Relaxed structures from a DFT study of interstitial O near the interface of amorphous SiO2 on amorphous InGaZnO4 (model 2)

They can include metastable forms and reference structures, such as a clean host or a free molecule. Learned potentials proposed many of the starting structures, and made any amorphous part.

A periodic cell (Ga40In40O301Si70Zn40, charge +2, net moment 2 μB), relaxed in HSE06:
491
Lattice="11 11 0 -11 11 0 0 0 26.7144" pbc="T T T"
In -2.68 5.653 0.041
O 1.296 17.963 0.024
In 0.02 20.218 0.046
In -0.008 9.03 0.073
O -7.543 9.101 0.145
O 3.566 9.074 0.14
O 6.941 12.361 0.122
Zn -2.057 12.064 0.194
Zn 8.978 12.145 0.231
O -4.098 12.354 0.202
O -3.808 3.863 0.534
Zn -0.4 14.4 0.49
O -3.812 14.849 0.546
Zn -0.33 3.519 0.647
O 6.672 6.835 0.69
O -4.273 6.852 0.74
O 6.841 9.416 0.899
Zn 5.834 11.048 0.872
O -4.178 9.415 0.95
O -1.247 10.548 1.016
O 9.696 10.524 1.04
Ga 2.542 10.557 1.105
Zn -5.138 11.055 1.082
Zn 2.664 7.6 1.226
Ga -8.495 10.56 1.167
Zn 2.729 18.646 1.296
O -1.212 7.865 1.363
Zn 0.144 17.184 1.533
O -1.092 18.928 1.472
Zn 2.28 13.652 1.641
O 3.932 6.247 1.673
O -1.578 13.389 1.703
O 4 17.311 1.747
O -1.542 2.385 1.75
Zn 2.284 2.592 1.759
O 1.466 9.213 1.812
O 4.231 11.042 1.804
O 0.847 15.162 1.843
O -1.821 16.642 1.794
O 1.389 20.167 1.804
O -6.817 11 1.873
O 0.941 4.097 2.059
O -1.965 5.318 2.054
O 1.628 11.921 2.117
O -9.417 11.874 2.182
Zn -0.27 6.532 2.325
In -2.471 9.235 2.3
In 8.424 9.323 2.381
Zn -0.445 11.772 2.412
Zn -0.477 0.814 2.498
In 5.681 6.672 2.544
In -3.123 3.432 2.609
In -5.213 6.689 2.607
In -3.164 14.345 2.607
O 1.509 6.871 2.933
O 1.412 17.774 2.95
O -7.528 14.356 2.997
O 3.324 14.389 3.03
In 2.838 5.287 3.199
In 2.924 16.375 3.294
O 7.457 7.648 3.391
O -4.451 12.991 3.411
O 6.558 13.065 3.433
O -3.496 7.649 3.478
Ga 4.58 10.293 3.484
O -4.23 16.072 3.498
Ga -2.513 17.017 3.508
Ga 1.641 8.63 3.634
Ga -6.496 10.235 3.557
O -2.105 10.848 3.557
O 8.92 10.924 3.567
O -4.247 5.09 3.654
O -7.583 8.757 3.735
O 3.551 8.784 3.707
Ga 1.472 19.551 3.672
Ga -2.485 5.974 3.812
O -4.679 10.193 3.763
O 6.392 10.205 3.769
In 0.152 14.703 3.751
In 0.09 3.682 3.9
Zn -6.245 13.406 4.042
Zn 4.735 13.457 3.987
O -0.808 19.13 4.073
Zn 1.914 11.891 4.245
O 0.149 12.738 4.164
O -1.787 15.284 4.157
O 0.151 1.701 4.268
Zn -9.095 11.867 4.339
O -1.868 4.066 4.389
O 4.473 6.29 4.382
O -0.894 6.679 4.396
O 4.473 17.333 4.447
Ga -3.678 11.665 4.482
O 3.869 11.656 4.506
Ga 7.322 11.731 4.494
O -1.041 17.934 4.529
O 0.931 10.077 4.596
O -7.144 11.637 4.561
O -10.028 10.073 4.668
O 1.569 4.71 5.099
Zn -4.106 8.705 5.125
Zn -0.914 11.18 5.117
O 1.509 15.715 5.124
Zn 6.886 8.691 5.157
Zn 10.087 11.144 5.187
Ga -5.231 16.173 5.277
Ga 5.75 16.174 5.344
Ga 3.719 7.75 5.434
Ga -7.322 7.775 5.468
O 1.788 7.843 5.522
O 4.525 14.731 5.541
O -2.348 12.475 5.593
O -6.412 14.706 5.587
O 1.734 18.762 5.557
O 8.623 12.375 5.698
O -5.981 9.046 5.939
O 5.028 9.044 5.961
In 0.251 6.406 6.127
O -4.366 6.753 6.149
O 6.62 6.758 6.104
O 8.365 9.549 6.087
O -2.697 9.633 6.103
Ga 2.792 3.687 6.156
O -4.78 11.97 6.241
O 2.31 12.877 6.232
Ga 2.764 14.668 6.152
O 6.187 11.97 6.262
O -8.658 12.886 6.279
O -3.896 15.254 6.313
In 0.385 17.302 6.323
In -1.982 3.282 6.423
O -3.97 4.244 6.426
Ga 1.092 9.552 6.448
In -1.91 14.331 6.388
In 4.323 11.082 6.524
Ga 1.103 20.536 6.504
In -6.651 11.082 6.558
O -1.441 16.39 6.838
O -0.015 11.052 6.884
O 0.004 0.019 6.957
O 3.936 6.718 7.002
O 3.917 17.742 7.042
O -1.456 5.346 7.085
Zn -4.788 13.744 7.238
Ga -3.227 16.844 7.25
Ga -3.26 5.829 7.331
O -8.274 9.88 7.278
O 2.689 9.941 7.266
Zn 7.894 11.41 7.335
Zn -3.071 11.457 7.295
Zn 6.196 13.695 7.318
Ga 0.888 1.552 7.424
O -0.132 3.069 7.4
O -0.13 8.386 7.419
Ga 0.877 12.555 7.404
Zn 5.527 7.749 7.497
Zn -5.458 7.775 7.487
O -0.095 14.119 7.452
O -0.079 19.344 7.489
Ga -1.957 8.881 7.578
Ga -1.913 19.854 7.593
O 2.821 4.177 7.91
O 2.811 15.163 7.91
O -2.905 13.336 8.105
O 1.047 6.141 8.159
O 8.052 13.303 8.161
O -2.784 7.432 8.34
O 1.076 17.083 8.324
O -2.72 18.376 8.3
Ga 2.958 6.017 8.368
Ga 2.994 17.007 8.419
Zn -0.044 4.563 8.641
O -6.578 11.646 8.597
O 4.419 11.657 8.588
O 8.382 10.119 8.787
O -2.617 10.162 8.782
Zn 3.35 13.532 8.874
Zn -7.658 13.559 8.88
Zn 0.23 15.393 8.911
O -5.57 8.783 9.039
O 5.43 8.786 9.033
O -5.574 14.105 8.96
O 5.404 14.104 9.024
O -3.777 16.26 8.989
O -3.807 5.288 9.066
O -9.334 12.501 9.087
O 1.658 12.497 9.066
Ga 0.648 7.86 9.218
In -7.444 9.74 9.203
In 3.544 9.737 9.172
Ga 0.663 18.868 9.305
O 2.56 7.765 9.527
O 2.575 18.778 9.582
Ga -2.389 2.721 9.844
O 4.213 5.829 9.773
Ga -2.296 6.218 9.823
Ga -2.377 13.725 9.807
O 4.192 16.799 9.831
Ga -2.289 17.197 9.805
Ga -5.32 15.693 9.87
Ga 5.672 15.687 9.932
O 0.498 9.611 10.028
O -1.508 4.416 10.141
Zn -1.188 10.587 10.054
Zn 9.799 10.59 10.07
O 0.486 20.612 10.081
O -1.036 1.525 10.178
O -0.691 7.121 10.22
O -1.025 12.527 10.166
O -1.505 15.413 10.157
In -3.978 8.983 10.303
In 6.99 8.973 10.341
O -0.701 18.123 10.259
In -5.672 12.401 10.388
In 5.288 12.386 10.425
Ga 0.693 2.001 10.536
Ga 0.71 12.953 10.544
O -7.252 13.682 10.839
O 1.033 14.805 10.812
O 1.053 3.804 10.879
O 3.68 13.645 10.853
Ga 3.704 7.082 11.137
O -7.537 10.576 11.079
O 3.463 10.571 11.055
O -3.631 13.167 11.082
O 7.355 13.17 11.117
O -3.144 7.154 11.179
O -3.15 18.14 11.154
Ga 3.688 18.097 11.175
O -4.911 10.67 11.267
O 6.073 10.67 11.295
O -2.298 9.748 11.53
O 8.68 9.746 11.542
Ga 2.75 3.897 11.683
In 1.557 10.091 11.745
Ga 2.737 14.916 11.675
O -5.031 15.773 11.693
In -9.445 10.124 11.778
O 5.934 15.765 11.753
Zn -0.417 4.671 11.929
O -5.713 7.892 11.881
O 5.298 7.899 11.864
Zn -0.465 15.668 11.956
O 0.915 1.113 12.115
O 0.932 12.094 12.122
O 3.024 5.667 12.231
O 2.989 16.676 12.242
In -1.364 7.959 12.254
O 2.698 8.25 12.265
In -1.37 18.958 12.256
O 2.69 19.264 12.312
In -3.41 11.4 12.456
In 7.585 11.405 12.474
Zn -4.073 14.407 12.654
Zn 6.927 14.408 12.695
O -0.232 6.324 12.815
In -4.326 6.438 12.78
In -6.634 9.652 12.765
In 4.365 9.653 12.76
O -0.241 17.318 12.835
In -4.324 17.429 12.763
Zn 1.456 7.042 13.173
Zn 1.431 18.068 13.215
O 0.3 9.062 13.286
O 0.29 20.059 13.315
O 2.602 3.417 13.45
O 2.56 14.435 13.437
O -4.815 12.857 13.48
O 6.173 12.852 13.492
O -2.914 15.727 13.546
O -0.664 3.461 13.614
O -2.924 4.734 13.571
O -0.665 14.449 13.614
O -2.847 7.58 13.829
O -8.581 10.489 13.816
O 2.442 10.46 13.793
O -2.035 11.677 13.848
O -2.858 18.578 13.825
In 0.948 2.115 13.898
O 8.945 11.664 13.88
In 0.946 13.102 13.91
O -5.391 10.495 14.14
O 5.597 10.493 14.158
In 3.461 5.079 14.275
In 3.446 16.083 14.28
O -5.739 6.22 14.407
O 5.27 6.219 14.399
Si 1.132 9.843 14.477
Si 1.118 20.853 14.504
Si -1.825 4.084 14.595
Si -1.831 15.078 14.589
Si -5.387 11.998 14.741
Si 5.602 11.998 14.754
O -10.857 11.058 15.016
O 0.166 11.062 14.981
O 2.163 6.5 15.063
Si -1.475 10.953 15.141
O 2.165 17.508 15.085
Si 9.506 10.942 15.173
O -6.837 12.533 15.231
O 4.146 12.539 15.221
O -2.007 9.458 15.344
O -2.674 2.994 15.443
Si -2.838 8.09 15.363
O 8.99 9.439 15.37
O -2.694 13.998 15.432
Si -2.851 19.078 15.365
O -6.976 8.234 15.618
O 4.013 8.226 15.61
O 1.641 2.443 15.734
Si -5.707 7.232 15.708
Si 5.287 7.229 15.702
O 1.423 8.901 15.746
O 1.643 13.463 15.742
O -1.137 4.997 15.764
O -4.405 8.144 15.791
O 6.582 8.149 15.79
O -1.142 15.982 15.765
O 1.432 19.91 15.767
Si 2.51 7.757 16.045
O -4.396 12.117 16.025
O 6.582 12.148 16.045
Si -7.836 13.398 16.138
Si 3.167 13.408 16.144
Si 2.522 18.768 16.06
O 3.863 3.975 16.151
O 3.871 14.983 16.159
O -2.16 7.2 16.504
O 9.154 11.737 16.522
O -1.809 11.755 16.489
Si -3.015 12.82 16.482
Si 7.976 12.832 16.502
O -2.199 18.165 16.503
O -5.909 6.215 16.949
O 5.076 6.209 16.94
Si -1.603 5.814 17.086
Si -1.609 16.796 17.09
Si 4.653 4.729 17.413
Si 4.655 15.739 17.426
O 2.53 7.488 17.619
O 2.557 18.499 17.633
O -7.833 12.935 17.671
O 3.185 12.932 17.672
O -5.066 14.878 17.794
O 5.924 14.885 17.839
O -2.752 5.038 17.912
O -2.729 16.003 17.943
O -3.043 13.367 17.995
O 7.959 13.398 18.01
O -0.448 17.175 18.149
O -0.449 6.166 18.16
O 0.748 0.771 18.418
O 0.77 11.761 18.413
Si -3.604 3.814 18.512
Si -3.61 14.778 18.497
O 3.659 4.799 18.653
O 3.654 15.826 18.661
Si 2.041 12.746 18.788
Si -8.978 12.754 18.789
Si 2.572 7.892 19.183
Si 2.582 18.903 19.197
O 1.401 3.164 19.269
O -1.114 9.761 19.254
O 1.424 14.161 19.26
O -1.128 20.76 19.267
O -8.011 9.44 19.448
O 2.982 9.429 19.431
Si -0.127 11.034 19.564
Si 10.857 11.038 19.569
Si -0.148 6.532 19.714
Si -0.138 17.534 19.703
O 1.136 7.5 19.78
O 1.137 18.511 19.773
O 3.655 7.023 19.987
O -8.103 12.061 19.967
O 2.914 12.05 19.964
O 3.653 18.036 20.017
O -3.65 3.853 20.117
Si 3.789 5.434 20.144
O -3.705 14.771 20.099
Si 3.802 16.446 20.156
O -1.064 12.119 20.341
O -1.081 1.11 20.363
O -1.305 7.419 20.439
O -1.293 18.41 20.443
O 0.11 5.127 20.497
Si -8.44 10.585 20.517
Si 2.573 10.573 20.509
O 0.132 16.128 20.48
Si -1.702 8.98 20.593
O -10.036 10.496 20.631
O 0.976 10.497 20.636
Si 1.269 14.98 20.644
Si -1.691 19.97 20.609
Si 1.249 3.981 20.655
O -5.768 16.21 20.755
O 5.252 16.235 20.757
O 2.636 4.738 21.021
O -3.293 9.042 20.952
O 7.722 9.016 20.989
O 2.653 15.734 21.029
Si -4.516 15.414 21.338
Si 6.498 15.438 21.361
O 0.982 2.871 21.8
O -1.178 9.972 21.826
O 9.835 9.956 21.847
Si -1.606 11.579 21.775
Si 9.403 11.564 21.805
O 0.988 13.869 21.784
O 3.234 10.423 21.946
O -3.224 11.527 21.886
O 7.787 11.496 21.945
O -7.804 10.444 21.967
O -3.581 16.474 22.086
O -3.633 5.459 22.223
Si -3.747 10 22.209
O 5.892 14.232 22.246
O -5.337 9.866 22.31
Si 7.274 9.965 22.253
O -5.093 14.265 22.31
O 5.688 9.816 22.354
O -0.957 1.5 22.949
O -0.969 12.514 22.924
Si -6.595 10.585 22.998
Si 4.424 10.568 22.997
Si 0.454 2.263 23.186
Si 0.455 13.249 23.16
O 4.892 12.069 23.342
O -1.368 15.954 23.348
O -1.376 4.981 23.413
O -2.183 7.388 23.377
O -6.153 12.092 23.355
Si -2.733 16.839 23.394
O -2.143 18.353 23.362
Si -2.739 5.865 23.499
Si -5.704 13.605 23.625
Si 5.317 13.592 23.585
O -3.156 9.715 23.702
O 7.873 9.665 23.749
O -9.633 12.216 24.047
O 1.372 12.193 24
O -7.05 14.344 24.203
O 3.952 14.309 24.154
O 0.466 14.456 24.229
O 0.458 3.466 24.251
O 0.945 5.992 24.301
O 0.931 16.986 24.342
Si -2.137 8.651 24.385
O -7.099 9.882 24.357
O 3.901 9.902 24.363
Si -2.106 19.589 24.396
Si -0.225 4.889 24.511
Si -0.236 15.87 24.463
O 6.445 13.775 24.746
O -3.558 16.547 24.724
O 3.242 7.341 24.822
O -4.572 13.725 24.794
O -3.481 5.604 24.881
O -0.715 9.17 24.867
O 3.148 18.359 24.899
O -0.671 20.095 24.867
Si 2.066 6.379 25.399
O 5.617 8.341 25.444
Si -7.023 8.668 25.399
Si 4.024 8.658 25.369
O -5.457 8.301 25.533
Si 2.059 17.303 25.453
Si 1.18 12.226 25.618
Si 1.175 1.304 25.664
Si 3.441 3.518 25.721
Si 3.46 14.456 25.676
O -2.854 8.157 25.784
O -2.794 19.047 25.809
O 2.764 4.964 25.921
O 2.802 15.909 25.908
O -0.849 15.887 25.991
O -0.791 4.903 26.053
O -0.263 12.751 26.136
O -0.253 1.821 26.211
O 2.33 13.352 26.219
O 2.335 2.387 26.269
O -9.497 10.844 26.296
O 1.538 10.792 26.253
Si -4.704 13.794 26.402
Si 6.335 13.823 26.361
Si 6.765 8.197 26.535
O 1.313 7.166 26.59
Si -4.25 8.21 26.569
In -2.808 16.589 26.593
O -6.286 14.132 26.693
O 4.727 14.079 26.654

A periodic cell (Ga40In40O301Si70Zn40, charge +1, net moment 1 μB), relaxed in HSE06:
491
Lattice="11 11 0 -11 11 0 0 0 26.7144" pbc="T T T"
In -2.684 5.655 0.044
O 1.349 17.963 0.021
In -0.009 9.032 0.082
O -7.502 9.102 0.131
O 3.524 9.081 0.14
O -4.095 12.355 0.138
O 6.958 12.358 0.143
In -0.018 20.115 0.066
Zn -2.055 12.071 0.191
Zn 8.991 12.136 0.227
O -3.804 3.865 0.533
Zn -0.402 14.413 0.53
O -3.808 14.856 0.481
Zn -0.321 3.508 0.639
O -4.279 6.858 0.74
O 6.684 6.855 0.708
O -4.179 9.423 0.943
O 6.873 9.414 0.937
O -1.256 10.542 1.006
O 9.744 10.549 1.013
Zn -5.148 11.068 1.014
Zn 5.897 11.053 0.982
Ga -8.493 10.556 1.148
Ga 2.541 10.559 1.11
Zn 2.662 7.601 1.239
Zn 2.746 18.654 1.283
O -1.139 18.786 1.254
O -1.215 7.865 1.37
Zn 0.068 17.271 1.554
Zn 2.301 2.594 1.746
O 3.945 6.266 1.694
O -1.563 13.354 1.716
Zn 2.266 13.657 1.668
O -1.529 2.388 1.763
O 1.457 9.215 1.823
O -6.805 11.006 1.849
O 4.233 11.033 1.816
O 3.999 17.312 1.753
O 1.449 20.161 1.82
O 0.85 15.18 1.881
O -1.961 16.309 1.945
O 0.948 4.095 2.048
O -1.97 5.324 2.056
O 1.625 11.919 2.125
O -9.4 11.878 2.176
Zn -0.273 6.526 2.325
In -2.476 9.24 2.298
In 8.613 9.166 2.28
Zn -0.449 11.765 2.417
Zn -0.473 0.779 2.474
In -3.141 14.41 2.534
In -3.118 3.429 2.605
In -5.221 6.688 2.614
In 5.702 6.671 2.566
O 1.501 6.866 2.944
O -7.515 14.363 2.985
O 3.348 14.39 3.029
O 1.395 17.769 2.971
In 2.845 5.29 3.207
In 2.901 16.368 3.28
O 7.485 7.615 3.411
O -4.412 13.035 3.389
O 6.565 13.035 3.398
O -3.509 7.654 3.479
Ga -6.482 10.251 3.533
Ga 4.548 10.292 3.503
O 8.923 10.813 3.537
Ga 1.623 8.627 3.643
O -2.09 10.845 3.558
O -4.274 16.055 3.57
Ga -2.545 16.961 3.604
O -4.246 5.086 3.656
O 3.525 8.786 3.73
Ga 1.507 19.548 3.662
Ga -2.491 5.979 3.812
O -7.55 8.76 3.756
O -4.668 10.216 3.771
O 6.344 10.195 3.804
In 0.12 14.71 3.767
In 0.087 3.649 3.874
Zn -6.213 13.423 4.021
Zn 4.75 13.445 3.99
O -0.796 19.085 4.043
O 0.15 12.741 4.178
O 0.144 1.671 4.256
Zn -9.092 11.851 4.309
Zn 1.904 11.893 4.254
O -1.778 15.266 4.333
O -1.862 4.062 4.383
O 4.454 6.296 4.404
O -0.908 6.691 4.403
Ga 7.351 11.677 4.418
O -7.137 11.65 4.538
Ga -3.66 11.699 4.453
O 3.849 11.664 4.519
O 4.464 17.318 4.453
O 0.919 10.072 4.611
O -1.041 17.918 4.56
O -10.021 10.056 4.661
O 1.556 4.688 5.093
Zn -4.109 8.723 5.124
Zn 6.891 8.694 5.128
Zn -0.91 11.185 5.127
O 1.507 15.71 5.141
Zn 10.082 11.102 5.16
Ga -5.25 16.172 5.304
Ga 5.747 16.167 5.345
Ga 3.707 7.749 5.45
Ga -7.308 7.772 5.476
O 1.773 7.834 5.538
O 4.534 14.714 5.549
O 8.61 12.347 5.645
O -2.354 12.459 5.614
O -6.424 14.696 5.589
O 1.745 18.76 5.574
O -5.969 9.045 5.962
O 5.018 9.038 5.977
Ga 2.783 3.667 6.148
In 0.249 6.39 6.117
O 6.623 6.763 6.118
O 8.356 9.543 6.1
O -2.698 9.623 6.116
O -4.362 6.74 6.151
O -4.795 11.985 6.24
Ga 2.768 14.662 6.151
O 6.172 11.973 6.28
O -8.656 12.863 6.28
O 2.308 12.875 6.255
In 0.385 17.293 6.33
In -1.991 3.252 6.396
O -3.966 4.232 6.424
In -1.925 14.34 6.395
O -3.918 15.265 6.364
Ga 1.084 9.547 6.46
In -6.662 11.093 6.541
In 4.32 11.078 6.53
Ga 1.107 20.52 6.497
O -0.019 11.047 6.902
O 10.995 10.999 6.945
O 3.935 6.715 7.021
O -1.438 16.408 6.955
O -1.454 5.328 7.082
O 3.93 17.742 7.055
Ga -3.258 5.81 7.329
O -8.277 9.888 7.277
O 2.683 9.935 7.274
Zn -3.085 11.446 7.283
Zn 7.869 11.388 7.294
Zn -4.797 13.735 7.254
Zn 6.187 13.686 7.315
Ga -3.242 16.85 7.283
Ga 0.882 1.53 7.413
O -0.141 3.046 7.378
O -0.133 8.382 7.437
Ga 0.868 12.556 7.413
Zn -5.44 7.773 7.493
Zn 5.53 7.76 7.496
O -0.112 14.112 7.467
O -0.084 19.335 7.497
Ga -1.959 8.871 7.585
Ga -1.915 19.849 7.601
O 2.812 4.161 7.904
O 2.828 15.156 7.911
O -2.915 13.325 8.117
O 8.062 13.286 8.142
O 1.041 6.131 8.16
O -2.781 7.416 8.342
O 1.089 17.081 8.334
O -2.761 18.404 8.34
Ga 2.95 5.998 8.369
Ga 3.004 16.992 8.418
Zn -0.071 4.555 8.602
O -6.578 11.643 8.596
O 4.403 11.65 8.603
O 8.382 10.128 8.788
O -2.624 10.152 8.79
Zn -7.666 13.548 8.879
Zn 3.344 13.521 8.874
Zn 0.182 15.414 8.899
O 5.42 8.775 9.05
O -5.581 14.1 8.979
O 5.412 14.091 9.032
O -3.791 16.268 9.023
O -3.807 5.277 9.07
O -5.568 8.77 9.054
O -9.347 12.495 9.083
O 1.647 12.493 9.078
Ga 0.644 7.852 9.221
In -7.438 9.735 9.194
In 3.537 9.729 9.178
Ga 0.668 18.86 9.304
O 2.553 7.76 9.539
O 2.581 18.782 9.591
Ga -2.391 2.714 9.825
O 4.185 5.804 9.792
Ga -2.298 6.212 9.825
Ga -2.387 13.722 9.812
O 4.193 16.791 9.84
Ga -2.295 17.199 9.817
Ga -5.333 15.688 9.888
Ga 5.672 15.676 9.937
O 0.495 9.604 10.04
Zn -1.185 10.586 10.047
O -1.505 4.409 10.132
Zn 9.812 10.593 10.055
O 0.49 20.606 10.081
O -1.036 1.526 10.186
O -0.693 7.115 10.23
O -1.039 12.525 10.19
O -1.517 15.411 10.173
In -3.971 8.987 10.306
In 7.017 8.98 10.308
O -0.7 18.116 10.261
In -5.685 12.391 10.393
In 5.28 12.374 10.428
Ga 0.693 2.003 10.538
Ga 0.698 12.961 10.548
O -7.268 13.666 10.845
O 1.024 14.809 10.821
O 1.054 3.798 10.901
O 3.679 13.648 10.855
Ga 3.689 7.08 11.14
O -7.529 10.575 11.075
O 3.465 10.569 11.063
O -3.64 13.169 11.092
O 7.361 13.17 11.111
O -3.143 7.153 11.182
O -3.149 18.15 11.168
Ga 3.688 18.1 11.172
O -4.909 10.667 11.282
O 6.083 10.66 11.294
O -2.293 9.749 11.536
O 8.696 9.75 11.535
Ga 2.753 3.896 11.691
Ga 2.731 14.918 11.672
O -5.051 15.771 11.714
In -9.438 10.124 11.774
In 1.555 10.093 11.751
O 5.934 15.761 11.76
Zn -0.417 4.673 11.923
O -5.714 7.886 11.892
O 5.28 7.884 11.877
Zn -0.468 15.67 11.96
O 0.917 1.11 12.117
O 0.928 12.096 12.125
O 3.009 5.669 12.244
O 2.983 16.679 12.243
In -1.363 7.958 12.254
O 2.686 8.251 12.273
In -1.369 18.962 12.258
O 2.694 19.268 12.318
In -3.393 11.412 12.448
In 7.604 11.41 12.452
Zn -4.082 14.407 12.665
Zn 6.931 14.402 12.692
O -0.239 6.318 12.825
In -4.325 6.435 12.781
In 4.369 9.645 12.757
In -6.625 9.655 12.762
O -0.243 17.32 12.842
In -4.331 17.436 12.765
Zn 1.45 7.037 13.177
Zn 1.433 18.068 13.207
O 0.291 9.062 13.296
O 0.292 20.062 13.315
O 2.561 14.436 13.437
O 2.622 3.413 13.46
O -4.807 12.848 13.491
O 6.177 12.842 13.486
O -0.657 3.458 13.621
O -2.919 4.729 13.57
O -0.669 14.447 13.62
O -2.919 15.726 13.555
O -2.848 7.579 13.835
O -8.581 10.496 13.817
O 2.434 10.464 13.8
O -2.859 18.581 13.832
In 0.961 2.115 13.897
O -2.037 11.68 13.862
O 8.94 11.661 13.884
In 0.946 13.102 13.909
O -5.404 10.489 14.161
O 5.579 10.486 14.169
In 3.467 5.084 14.278
In 3.448 16.084 14.275
O -5.735 6.214 14.416
O 5.275 6.221 14.412
Si 1.126 9.843 14.483
Si 1.12 20.857 14.502
Si -1.82 4.081 14.596
Si -1.834 15.077 14.594
Si -5.385 11.994 14.75
Si 5.602 11.993 14.751
O -10.855 11.059 15.018
O 0.161 11.059 14.995
O 2.164 6.499 15.07
O 2.164 17.507 15.08
Si 9.508 10.943 15.175
Si -1.479 10.954 15.153
O -6.831 12.542 15.237
O 4.151 12.548 15.224
O -2.675 2.994 15.445
Si -2.838 8.087 15.369
O 8.996 9.439 15.378
O -2.014 9.46 15.356
O -2.693 14 15.446
Si -2.85 19.081 15.37
O -6.975 8.229 15.624
O 4.014 8.227 15.616
O 1.647 2.45 15.739
Si -5.706 7.227 15.715
Si 5.291 7.235 15.711
O 1.642 13.461 15.742
O -1.136 4.993 15.77
O -4.404 8.137 15.803
O 6.584 8.158 15.798
O 1.423 8.901 15.751
O -1.14 15.985 15.765
O 1.436 19.912 15.765
Si 2.511 7.757 16.048
O -4.397 12.118 16.038
O 6.583 12.144 16.043
Si -7.829 13.409 16.142
Si 3.165 13.411 16.145
Si 2.52 18.764 16.056
O 3.87 3.986 16.16
O 3.865 14.987 16.161
O -2.153 7.199 16.508
O 9.156 11.739 16.524
O -1.812 11.756 16.503
Si -3.017 12.822 16.495
Si 7.975 12.831 16.501
O -2.2 18.165 16.507
O -5.91 6.213 16.959
O 5.088 6.218 16.952
Si -1.604 5.811 17.091
Si -1.605 16.798 17.09
Si 4.659 4.738 17.423
Si 4.651 15.737 17.43
O 2.534 7.488 17.622
O 2.547 18.484 17.627
O -7.82 12.948 17.675
O 3.178 12.941 17.674
O -5.062 14.886 17.811
O 5.92 14.88 17.839
O -2.758 5.037 17.913
O -2.721 16.005 17.946
O -3.045 13.37 18.008
O 7.955 13.397 18.01
O -0.441 17.178 18.145
O -0.453 6.157 18.17
O 0.76 0.783 18.407
O 0.765 11.769 18.416
Si -3.609 3.811 18.513
Si -3.605 14.786 18.51
O 3.665 4.814 18.662
O 3.652 15.819 18.667
Si -8.966 12.76 18.79
Si 2.034 12.755 18.792
Si 2.571 7.902 19.184
Si 2.582 18.897 19.188
O -1.125 20.774 19.241
O 1.419 3.171 19.276
O -1.115 9.764 19.259
O 1.415 14.166 19.27
O -8.011 9.437 19.423
O 2.981 9.44 19.424
Si -0.129 11.039 19.567
Si 10.862 11.047 19.551
Si -0.143 6.534 19.72
Si -0.14 17.539 19.701
O 1.131 7.514 19.775
O 1.142 18.507 19.776
O 3.648 7.037 19.999
O -8.094 12.055 19.963
O 2.91 12.059 19.965
O 3.659 18.035 20.009
O -3.657 3.853 20.118
O -3.688 14.795 20.113
Si 3.803 5.45 20.152
Si 3.798 16.446 20.16
O -1.069 1.127 20.341
O -1.065 12.122 20.347
O -1.3 7.419 20.445
O -1.297 18.425 20.423
O 0.134 5.135 20.507
Si -8.438 10.575 20.5
Si 2.572 10.58 20.508
O 0.119 16.133 20.482
Si -1.696 8.982 20.601
O -10.033 10.492 20.609
O 0.976 10.499 20.634
Si -1.695 19.986 20.584
Si 1.27 3.984 20.666
Si 1.257 14.988 20.653
O -5.741 16.253 20.744
O 5.243 16.226 20.767
O 2.661 4.739 21.033
O -3.286 9.041 20.96
O 7.717 9.037 20.952
O 2.641 15.746 21.032
Si -4.519 15.421 21.35
Si 6.495 15.434 21.368
O 0.998 2.869 21.803
O -1.171 9.975 21.831
O 9.832 9.974 21.817
Si -1.603 11.582 21.784
Si 9.399 11.581 21.779
O 0.979 13.882 21.797
O -7.802 10.41 21.945
O 3.231 10.428 21.944
O -3.221 11.526 21.892
O 7.78 11.518 21.893
O -3.634 5.463 22.22
Si -3.74 9.999 22.218
Si 7.27 9.987 22.218
O -3.596 16.436 22.163
O 5.684 9.821 22.325
O -5.33 9.862 22.309
O 5.9 14.229 22.258
O -5.156 14.252 22.257
O -0.964 1.515 22.926
O -0.971 12.52 22.931
Si -6.601 10.572 22.984
Si 4.426 10.563 22.993
Si 0.452 2.263 23.185
Si 0.449 13.263 23.177
O -6.183 12.086 23.328
O 4.903 12.06 23.339
O -2.185 18.382 23.341
O -1.381 4.983 23.411
O -2.186 7.389 23.376
O -1.346 15.998 23.382
Si -2.729 16.855 23.448
Si -2.743 5.867 23.5
Si -5.739 13.602 23.591
Si 5.328 13.581 23.596
O -3.147 9.716 23.71
O 7.878 9.711 23.708
O -9.645 12.208 24.043
O 1.368 12.204 24.01
O 0.457 3.472 24.241
O -7.082 14.338 24.177
O 3.962 14.292 24.165
O 0.456 14.465 24.247
O 0.936 5.997 24.309
O -7.1 9.873 24.342
O 0.97 16.982 24.349
Si -2.129 8.647 24.391
O 3.893 9.893 24.351
Si -2.119 19.624 24.375
Si -0.23 4.89 24.512
Si -0.217 15.891 24.499
O -4.59 13.736 24.736
O 3.228 7.342 24.83
O 6.458 13.758 24.755
O -3.498 16.57 24.807
O -0.681 20.111 24.845
O -3.487 5.605 24.88
O -0.702 9.158 24.866
O 3.196 18.34 24.885
Si 2.059 6.374 25.409
Si -7 8.662 25.386
Si 4.004 8.664 25.378
O -5.426 8.315 25.505
O 5.59 8.354 25.48
Si 2.1 17.299 25.458
Si 1.177 12.237 25.631
Si 1.17 1.28 25.664
Si 3.431 3.508 25.705
Si 3.475 14.443 25.689
O -2.839 8.15 25.793
O -2.839 19.107 25.766
O 2.76 4.957 25.917
O 2.837 15.902 25.914
O -0.806 15.918 26.036
O -0.799 4.899 26.051
O -0.263 12.768 26.145
O -0.25 1.83 26.199
O 2.334 13.352 26.231
O 2.333 2.375 26.259
O -9.499 10.825 26.291
O 1.527 10.8 26.261
Si -4.696 13.807 26.348
Si 6.347 13.808 26.371
O 1.308 7.151 26.607
Si -4.243 8.214 26.567
Si 6.76 8.222 26.55
O -6.284 14.123 26.655
O 4.74 14.059 26.663
In -2.739 16.66 26.688
